Relaxed crystal structures

CaEu3N2H2 (Cm), relaxed in r2SCAN:
{"group": "Cm", "cell": {"a": 12.232, "b": 3.604, "c": 6.258, "beta": 99.94}, "sites": [["Ca", "2a", 0, 0, 0], ["Eu", "2a", 0.2207, 0, 0.7414], ["Eu", "2a", 0.4927, 0, 0.4988], ["Eu", "2a", 0.7206, 0, 0.2407], ["N", "2a", 0.1062, 0, 0.3697], ["N", "2a", 0.6089, 0, 0.8695], ["H", "2a", 0.3655, 0, 0.1099], ["H", "2a", 0.8631, 0, 0.6396]]}

CaEu3N2 (R3m), relaxed in r2SCAN:
{"group": "R3m", "cell": {"a": 3.625, "c": 38.56}, "sites": [["N", "3a", 0, 0, 0], ["N", "3a", 0, 0, 0.5022], ["Ca", "3a", 0, 0, 0.1343], ["Eu", "3a", 0, 0, 0.369], ["Eu", "3a", 0, 0, 0.6308], ["Eu", "3a", 0, 0, 0.8696]]}

CaEu4N3 (R-3m), relaxed in r2SCAN:
{"group": "R-3m", "cell": {"a": 3.605, "c": 47.07}, "sites": [["Ca", "3a", 0, 0, 0], ["N", "6c", 0, 0, 0.2994], ["Eu", "6c", 0, 0, 0.3913], ["Eu", "6c", 0, 0, 0.1961], ["N", "3b", 0, 0, 0.5]]}

CaEu4N3 (C2/m), relaxed in r2SCAN:
{"group": "C2/m", "cell": {"a": 12.272, "b": 3.583, "c": 8.958, "beta": 119.07}, "sites": [["Ca", "2a", 0, 0, 0], ["Eu", "4i", 0.1899, 0, 0.8127], ["Eu", "4i", 0.4154, 0, 0.6024], ["N", "2c", 0, 0, 0.5], ["N", "4i", 0.4042, 0, 0.1074]]}

CaEu3PdN2 (R3m), relaxed in r2SCAN:
{"group": "R3m", "cell": {"a": 3.6, "c": 41.258}, "sites": [["Pd", "3a", 0, 0, 0], ["Eu", "3a", 0, 0, 0.3873], ["N", "3a", 0, 0, 0.7541], ["Ca", "3a", 0, 0, 0.1184], ["Eu", "3a", 0, 0, 0.8794], ["N", "3a", 0, 0, 0.2445], ["Eu", "3a", 0, 0, 0.6138]]}

CaEu3Ni4 (Pmm2), relaxed in r2SCAN:
{"group": "Pmm2", "cell": {"a": 4.192, "b": 4.071, "c": 10.481}, "sites": [["Ca", "1a", 0, 0, 0.14], ["Eu", "1b", 0, 0.5, 0.8559], ["Eu", "1c", 0.5, 0, 0.6425], ["Eu", "1d", 0.5, 0.5, 0.3527], ["Ni", "1a", 0, 0, 0.4458], ["Ni", "1b", 0, 0.5, 0.5496], ["Ni", "1c", 0.5, 0, 0.9492], ["Ni", "1d", 0.5, 0.5, 0.0489]]}

CaEu3Ni4 (P3m1), relaxed in r2SCAN:
{"group": "P3m1", "cell": {"a": 4.008, "c": 14.487}, "sites": [["Ca", "1a", 0, 0, 0.13], ["Eu", "1a", 0, 0, 0.872], ["Ni", "1b", "1/3", "2/3", 0.0022], ["Ni", "1c", "2/3", "1/3", 0.0022], ["Eu", "1b", "1/3", "2/3", 0.3737], ["Eu", "1b", "1/3", "2/3", 0.6371], ["Ni", "1a", 0, 0, 0.5053], ["Ni", "1c", "2/3", "1/3", 0.505]]}

CaEu3Sb3Te (Pm-3m), relaxed in r2SCAN:
{"group": "Pm-3m", "cell": {"a": 6.463}, "sites": [["Ca", "1a", 0, 0, 0], ["Eu", "3c", 0, 0.5, 0.5], ["Sb", "3d", 0.5, 0, 0], ["Te", "1b", 0.5, 0.5, 0.5]]}

CaEu4N3 (R3m), relaxed in r2SCAN:
{"group": "R3m", "cell": {"a": 3.611, "c": 47.792}, "sites": [["Eu", "3a", 0, 0, 0], ["N", "3a", 0, 0, 0.6969], ["Ca", "3a", 0, 0, 0.389], ["Eu", "3a", 0, 0, 0.8046], ["N", "3a", 0, 0, 0.5003], ["Eu", "3a", 0, 0, 0.1958], ["Eu", "3a", 0, 0, 0.6069], ["N", "3a", 0, 0, 0.2984]]}
